Relaxed structures: P63mc ZnO(11-20) on Pbam Bi2Al4O9(100)

3 cells of ZnO(11-20) on 2 of Bi2Al4O9(100), with [1-100] along [001]; the film is strained by +3.8% and +1.4% in the plane and −2.6% along its normal. The learned potential PET-MAD placed the film on the substrate, for up to three pairs of terminations. DFT then relaxed up to 6 Å on each side of the interface, with the rest of the substrate held and the rest of the film rigid, and the same atoms of each slab alone.

The interface (40 Al, 20 Bi, 174 O and 84 Zn atoms), relaxed in r2SCAN+rVV10:
318
Lattice="5.6766 0 0 0 16.2032 0 0 0 56" pbc="T T F"
Bi 0.001 1.065 7.018
Bi 0.001 9.166 7.018
O 0.001 7.503 8.231
O 0.001 15.604 8.231
O 1.371 1.789 8.342
O 4.304 1.779 8.347
O 1.371 9.891 8.342
O 4.304 9.881 8.347
O 2.837 7.452 8.432
O 2.837 15.554 8.432
Al 2.838 2.262 9.115
Al 2.838 10.364 9.115
Al 1.436 7.83 9.396
Al 4.241 7.832 9.393
Al 1.436 15.932 9.396
Al 4.241 15.933 9.393
O 2.837 3.84 9.736
O 2.837 11.942 9.736
O 2.834 0.953 10.436
O 2.834 9.054 10.436
O 5.676 0.478 10.469
O 1.448 6.399 10.538
O 4.227 6.402 10.539
O 5.676 8.58 10.469
O 1.448 14.501 10.538
O 4.227 14.503 10.539
Al 2.839 5.299 10.661
Al 2.839 13.4 10.661
Bi 0 2.693 10.788
Bi 0 10.794 10.788
Bi 5.676 6.749 12.062
Bi 5.676 14.851 12.062
Al 2.837 1.318 12.207
O 0 4.592 12.25
Al 2.837 9.42 12.207
O 0 12.694 12.25
O 2.838 4.758 12.33
O 2.838 12.86 12.33
O 1.407 2.356 12.386
O 4.268 2.356 12.383
O 1.407 10.458 12.386
O 4.268 10.458 12.383
O 2.838 0 13.351
Al 1.477 4.051 13.351
Al 4.199 4.051 13.351
O 2.838 8.102 13.351
Al 1.477 12.152 13.351
Al 4.199 12.152 13.351
O 1.421 5.721 14.325
O 4.256 5.721 14.325
O 1.421 13.822 14.325
O 4.256 13.822 14.325
O 2.838 3.345 14.408
O 2.838 11.447 14.408
O 0 3.496 14.453
Al 2.838 6.788 14.496
O 0 11.598 14.453
Al 2.838 14.89 14.496
Bi 0 1.337 14.635
Bi 0 9.439 14.635
Bi 0 5.388 15.914
Bi 0 13.49 15.914
Al 2.838 2.737 16.054
O 2.838 7.396 16.141
O 0 7.547 16.097
Al 2.838 10.839 16.054
O 2.838 15.497 16.141
O 0 15.649 16.097
O 1.421 1.67 16.225
O 4.256 1.67 16.225
O 1.421 9.771 16.225
O 4.256 9.771 16.225
Al 1.477 0 17.199
Al 4.199 0 17.199
O 2.838 4.051 17.199
Al 1.477 8.102 17.199
Al 4.199 8.102 17.199
O 2.838 12.152 17.199
O 1.421 6.432 18.172
O 4.256 6.432 18.172
O 1.421 14.533 18.172
O 4.256 14.533 18.172
O 0 0.554 18.3
O 2.838 0.706 18.256
Al 2.838 5.364 18.343
O 0 8.656 18.3
O 2.838 8.807 18.256
Al 2.838 13.466 18.343
Bi 0 2.713 18.483
Bi 0 10.815 18.483
Bi 0 6.764 19.762
Bi 0 14.866 19.762
Al 2.838 1.313 19.902
O 0 4.605 19.945
Al 2.838 9.415 19.902
O 0 12.707 19.945
O 2.838 4.757 19.989
O 2.838 12.858 19.989
O 1.421 2.381 20.073
O 4.256 2.381 20.073
O 1.421 10.482 20.073
O 4.256 10.482 20.073
O 2.838 0 21.046
Al 1.477 4.051 21.046
Al 4.199 4.051 21.046
O 2.838 8.102 21.046
Al 1.477 12.152 21.046
Al 4.199 12.152 21.046
O 1.367 5.74 21.958
O 4.31 13.842 21.958
O 2.824 3.342 22.053
O 4.223 5.739 22.072
O 2.853 11.443 22.052
O 1.454 13.84 22.072
O 5.675 3.51 22.153
Al 2.776 6.773 22.206
O 0.002 11.611 22.154
Al 2.902 14.875 22.206
Bi 0.029 1.351 22.28
Bi 5.652 9.452 22.279
Bi 5.667 5.401 23.618
Bi 0.01 13.503 23.619
Al 2.809 2.788 23.707
Al 2.872 10.89 23.707
O 1.479 1.605 23.831
O 4.226 1.728 23.8
O 0.015 7.616 23.792
O 4.201 9.707 23.829
O 1.454 9.831 23.8
O 5.665 15.719 23.792
O 2.59 7.098 24.015
O 3.089 15.202 24.014
O 2.828 4.22 24.662
O 2.86 12.322 24.663
Al 4.226 0.306 24.868
Al 1.456 8.409 24.866
Al 1.331 0.129 24.976
Al 4.352 8.232 24.977
Al 2.805 5.763 25.386
Al 2.878 13.865 25.386
O 4.379 6.443 25.706
O 1.302 14.541 25.706
O 2.792 0.639 25.909
O 2.89 8.744 25.907
O 5.565 0.536 26.077
O 0.118 8.638 26.076
O 1.592 5.949 26.641
O 4.092 14.053 26.64
Bi 5.604 7.016 27.508
Bi 0.082 15.116 27.506
Zn 2.775 0.992 27.755
Zn 2.914 9.093 27.754
O 2.192 2.563 28.532
O 3.505 10.661 28.531
O 4.131 5.202 28.602
Zn 2.364 5.899 28.64
O 1.562 13.302 28.602
Zn 3.325 14.003 28.644
O 1.843 7.805 28.663
O 3.848 15.908 28.665
Zn 3.837 3.384 28.884
Zn 1.861 11.486 28.883
Zn 1.097 3.07 30.044
O 1.17 5.102 30.036
Zn 4.6 11.171 30.042
O 4.525 13.204 30.035
O 4.904 2.437 30.171
O 4.874 7.74 30.196
O 0.793 10.538 30.171
O 0.823 15.842 30.195
Zn 4.742 0.452 30.258
Zn 4.993 5.811 30.313
Zn 0.955 8.553 30.259
Zn 0.702 13.913 30.313
Zn 1.872 0.378 31.639
Zn 3.826 8.48 31.641
O 1.986 2.384 31.697
O 3.861 5.053 31.732
Zn 2.015 5.796 31.712
O 3.712 10.486 31.696
O 1.836 13.155 31.731
Zn 3.682 13.898 31.714
Zn 3.833 3.068 31.771
O 1.978 7.783 31.763
Zn 1.865 11.17 31.77
O 3.72 15.884 31.762
O 0.974 5.075 33.246
O 4.725 13.177 33.246
Zn 4.76 0.364 33.297
O 4.808 2.362 33.31
Zn 0.981 3.072 33.259
Zn 4.796 5.799 33.322
O 4.767 7.779 33.29
Zn 0.94 8.466 33.298
O 0.892 10.463 33.309
Zn 4.718 11.174 33.257
Zn 0.903 13.9 33.323
O 0.932 15.88 33.289
Zn 1.916 0.367 34.853
O 1.927 2.37 34.854
Zn 3.782 3.068 34.854
O 3.775 5.069 34.852
Zn 1.916 5.768 34.853
O 1.927 7.771 34.854
Zn 3.782 8.469 34.854
O 3.775 10.47 34.852
Zn 1.916 11.169 34.853
O 1.927 13.172 34.854
Zn 3.782 13.87 34.854
O 3.775 15.871 34.852
Zn 4.754 0.367 36.427
O 4.765 2.37 36.428
Zn 0.944 3.068 36.428
O 0.936 5.069 36.426
Zn 4.754 5.768 36.427
O 4.765 7.771 36.428
Zn 0.944 8.469 36.428
O 0.936 10.47 36.426
Zn 4.754 11.169 36.427
O 4.765 13.172 36.428
Zn 0.944 13.87 36.428
O 0.936 15.871 36.426
Zn 1.916 0.367 38.001
O 1.927 2.37 38.002
Zn 3.782 3.068 38.002
O 3.775 5.069 38.001
Zn 1.916 5.768 38.001
O 1.927 7.771 38.002
Zn 3.782 8.469 38.002
O 3.775 10.47 38.001
Zn 1.916 11.169 38.001
O 1.927 13.172 38.002
Zn 3.782 13.87 38.002
O 3.775 15.871 38.001
Zn 4.754 0.367 39.576
O 4.765 2.37 39.577
Zn 0.944 3.068 39.577
O 0.936 5.069 39.575
Zn 4.754 5.768 39.576
O 4.765 7.771 39.577
Zn 0.944 8.469 39.577
O 0.936 10.47 39.575
Zn 4.754 11.169 39.576
O 4.765 13.172 39.577
Zn 0.944 13.87 39.577
O 0.936 15.871 39.575
O 3.775 5.069 41.149
O 3.775 10.47 41.149
O 3.775 15.871 41.149
Zn 1.916 0.367 41.15
O 1.927 2.37 41.151
Zn 3.782 3.068 41.151
Zn 1.916 5.768 41.15
O 1.927 7.771 41.151
Zn 3.782 8.469 41.151
Zn 1.916 11.169 41.15
O 1.927 13.172 41.151
Zn 3.782 13.87 41.151
Zn 4.754 0.367 42.724
O 4.765 2.37 42.725
Zn 0.944 3.068 42.725
O 0.936 5.069 42.724
Zn 4.754 5.768 42.724
O 4.765 7.771 42.725
Zn 0.944 8.469 42.725
O 0.936 10.47 42.724
Zn 4.754 11.169 42.724
O 4.765 13.172 42.725
Zn 0.944 13.87 42.725
O 0.936 15.871 42.724
Zn 1.916 0.367 44.299
O 1.927 2.37 44.3
Zn 3.782 3.068 44.3
O 3.775 5.069 44.298
Zn 1.916 5.768 44.299
O 1.927 7.771 44.3
Zn 3.782 8.469 44.3
O 3.775 10.47 44.298
Zn 1.916 11.169 44.299
O 1.927 13.172 44.3
Zn 3.782 13.87 44.3
O 3.775 15.871 44.298
Zn 4.771 0.383 45.839
Zn 0.929 3.082 45.841
Zn 4.771 5.784 45.839
Zn 0.929 8.483 45.841
Zn 4.771 11.185 45.839
Zn 0.929 13.884 45.841
O 4.752 2.378 45.875
O 0.948 5.078 45.875
O 4.752 7.78 45.875
O 0.948 10.479 45.875
O 4.752 13.181 45.875
O 0.948 15.88 45.875
O 1.903 2.369 47.445
O 3.798 5.069 47.444
O 1.903 7.77 47.445
O 3.798 10.47 47.444
O 1.903 13.171 47.445
O 3.798 15.871 47.444
Zn 1.961 0.377 47.492
Zn 3.739 3.077 47.492
Zn 1.961 5.778 47.492
Zn 3.739 8.479 47.492
Zn 1.961 11.179 47.492
Zn 3.739 13.88 47.492
Zn 4.99 0.52 48.738
Zn 0.71 3.22 48.742
Zn 4.99 5.921 48.738
Zn 0.71 8.621 48.742
Zn 4.99 11.322 48.738
Zn 0.71 14.022 48.742
O 4.749 2.346 48.979
O 0.95 5.046 48.979
O 4.749 7.747 48.979
O 0.95 10.447 48.979
O 4.749 13.149 48.979
O 0.95 15.848 48.979

The strained slab of P63mc ZnO(11-20) alone (84 O and 84 Zn atoms), relaxed in r2SCAN+rVV10:
168
Lattice="5.6766 0 0 0 16.2032 0 0 0 33.6" pbc="T T F"
O 1.916 2.341 6.613
O 3.793 5.042 6.612
O 1.916 7.742 6.613
O 3.793 10.443 6.612
O 1.916 13.143 6.613
O 3.793 15.844 6.613
Zn 2.156 0.513 6.853
Zn 3.555 3.214 6.851
Zn 2.156 5.915 6.853
Zn 3.554 8.615 6.851
Zn 2.156 11.316 6.853
Zn 3.554 14.016 6.852
Zn 4.802 0.371 8.099
O 4.747 2.364 8.148
Zn 0.907 3.071 8.1
O 0.964 5.065 8.149
Zn 4.803 5.772 8.099
O 4.747 7.766 8.148
Zn 0.907 8.472 8.101
O 0.963 10.466 8.149
Zn 4.802 11.173 8.099
O 4.746 13.166 8.149
Zn 0.907 13.873 8.1
O 0.963 15.868 8.149
O 1.919 2.372 9.716
O 3.791 5.073 9.715
O 1.919 7.773 9.716
O 3.791 10.475 9.716
O 1.919 13.174 9.715
O 3.791 15.875 9.716
Zn 1.936 0.374 9.754
Zn 3.773 3.075 9.754
Zn 1.937 5.775 9.754
Zn 3.773 8.476 9.753
Zn 1.937 11.176 9.754
Zn 3.773 13.877 9.754
Zn 4.761 0.366 11.287
O 4.772 2.363 11.297
Zn 0.948 3.066 11.289
O 0.937 5.064 11.297
Zn 4.761 5.767 11.287
O 4.773 7.764 11.297
Zn 0.948 8.467 11.289
O 0.937 10.465 11.297
Zn 4.761 11.168 11.288
O 4.772 13.165 11.297
Zn 0.948 13.868 11.289
O 0.937 15.866 11.297
Zn 1.92 0.366 12.861
O 1.931 2.368 12.862
Zn 3.786 3.066 12.862
O 3.779 5.068 12.86
Zn 1.92 5.767 12.861
O 1.931 7.769 12.862
Zn 3.786 8.467 12.862
O 3.779 10.469 12.86
Zn 1.92 11.168 12.861
O 1.931 13.17 12.862
Zn 3.786 13.868 12.862
O 3.779 15.87 12.86
Zn 4.758 0.366 14.435
O 4.769 2.368 14.436
Zn 0.948 3.066 14.436
O 0.941 5.068 14.434
Zn 4.758 5.767 14.435
O 4.769 7.769 14.436
Zn 0.948 8.467 14.436
O 0.941 10.469 14.434
Zn 4.758 11.168 14.435
O 4.769 13.17 14.436
Zn 0.948 13.868 14.436
O 0.941 15.87 14.434
Zn 1.92 0.366 16.009
O 1.931 2.368 16.011
Zn 3.786 3.066 16.01
O 3.779 5.068 16.009
Zn 1.92 5.767 16.009
O 1.931 7.769 16.011
Zn 3.786 8.467 16.01
O 3.779 10.469 16.009
Zn 1.92 11.168 16.009
O 1.931 13.17 16.011
Zn 3.786 13.868 16.01
O 3.779 15.87 16.009
Zn 4.758 0.366 17.584
O 4.769 2.368 17.585
Zn 0.948 3.066 17.585
O 0.941 5.068 17.583
Zn 4.758 5.767 17.584
O 4.769 7.769 17.585
Zn 0.948 8.467 17.585
O 0.941 10.469 17.583
Zn 4.758 11.168 17.584
O 4.769 13.17 17.585
Zn 0.948 13.868 17.585
O 0.941 15.87 17.583
Zn 1.92 0.366 19.158
O 1.931 2.368 19.159
Zn 3.786 3.066 19.159
O 3.779 5.068 19.157
Zn 1.92 5.767 19.158
O 1.931 7.769 19.159
Zn 3.786 8.467 19.159
O 3.779 10.469 19.157
Zn 1.92 11.168 19.158
O 1.931 13.17 19.159
Zn 3.786 13.868 19.159
O 3.779 15.87 19.157
Zn 4.758 0.366 20.733
O 4.769 2.368 20.734
Zn 0.948 3.066 20.733
O 0.941 5.068 20.732
Zn 4.758 5.767 20.733
O 4.769 7.769 20.734
Zn 0.948 8.467 20.733
O 0.941 10.469 20.732
Zn 4.758 11.168 20.733
O 4.769 13.17 20.734
Zn 0.948 13.868 20.733
O 0.941 15.87 20.732
Zn 1.92 0.366 22.307
O 1.931 2.368 22.308
Zn 3.786 3.066 22.308
O 3.779 5.068 22.306
Zn 1.92 5.767 22.307
O 1.931 7.769 22.308
Zn 3.786 8.467 22.308
O 3.779 10.469 22.306
Zn 1.92 11.168 22.307
O 1.931 13.17 22.308
Zn 3.786 13.868 22.308
O 3.779 15.87 22.306
Zn 4.776 0.381 23.847
Zn 0.933 3.081 23.849
Zn 4.776 5.782 23.847
Zn 0.933 8.482 23.849
Zn 4.776 11.184 23.847
Zn 0.933 13.883 23.849
O 4.756 2.377 23.883
O 0.952 5.077 23.883
O 4.756 7.778 23.883
O 0.952 10.478 23.883
O 4.756 13.179 23.883
O 0.952 15.879 23.883
Zn 1.965 0.376 25.5
O 1.907 2.368 25.454
Zn 3.744 3.076 25.5
O 3.802 5.068 25.452
Zn 1.965 5.777 25.5
O 1.907 7.769 25.454
Zn 3.744 8.477 25.5
O 3.802 10.469 25.452
Zn 1.965 11.178 25.5
O 1.907 13.17 25.454
Zn 3.744 13.878 25.5
O 3.802 15.87 25.452
Zn 4.995 0.518 26.746
Zn 0.714 3.218 26.75
Zn 4.995 5.92 26.746
Zn 0.714 8.619 26.75
Zn 4.995 11.321 26.746
Zn 0.714 14.02 26.75
O 4.753 2.345 26.988
O 0.954 5.045 26.987
O 4.753 7.746 26.988
O 0.954 10.446 26.987
O 4.753 13.147 26.988
O 0.954 15.847 26.987
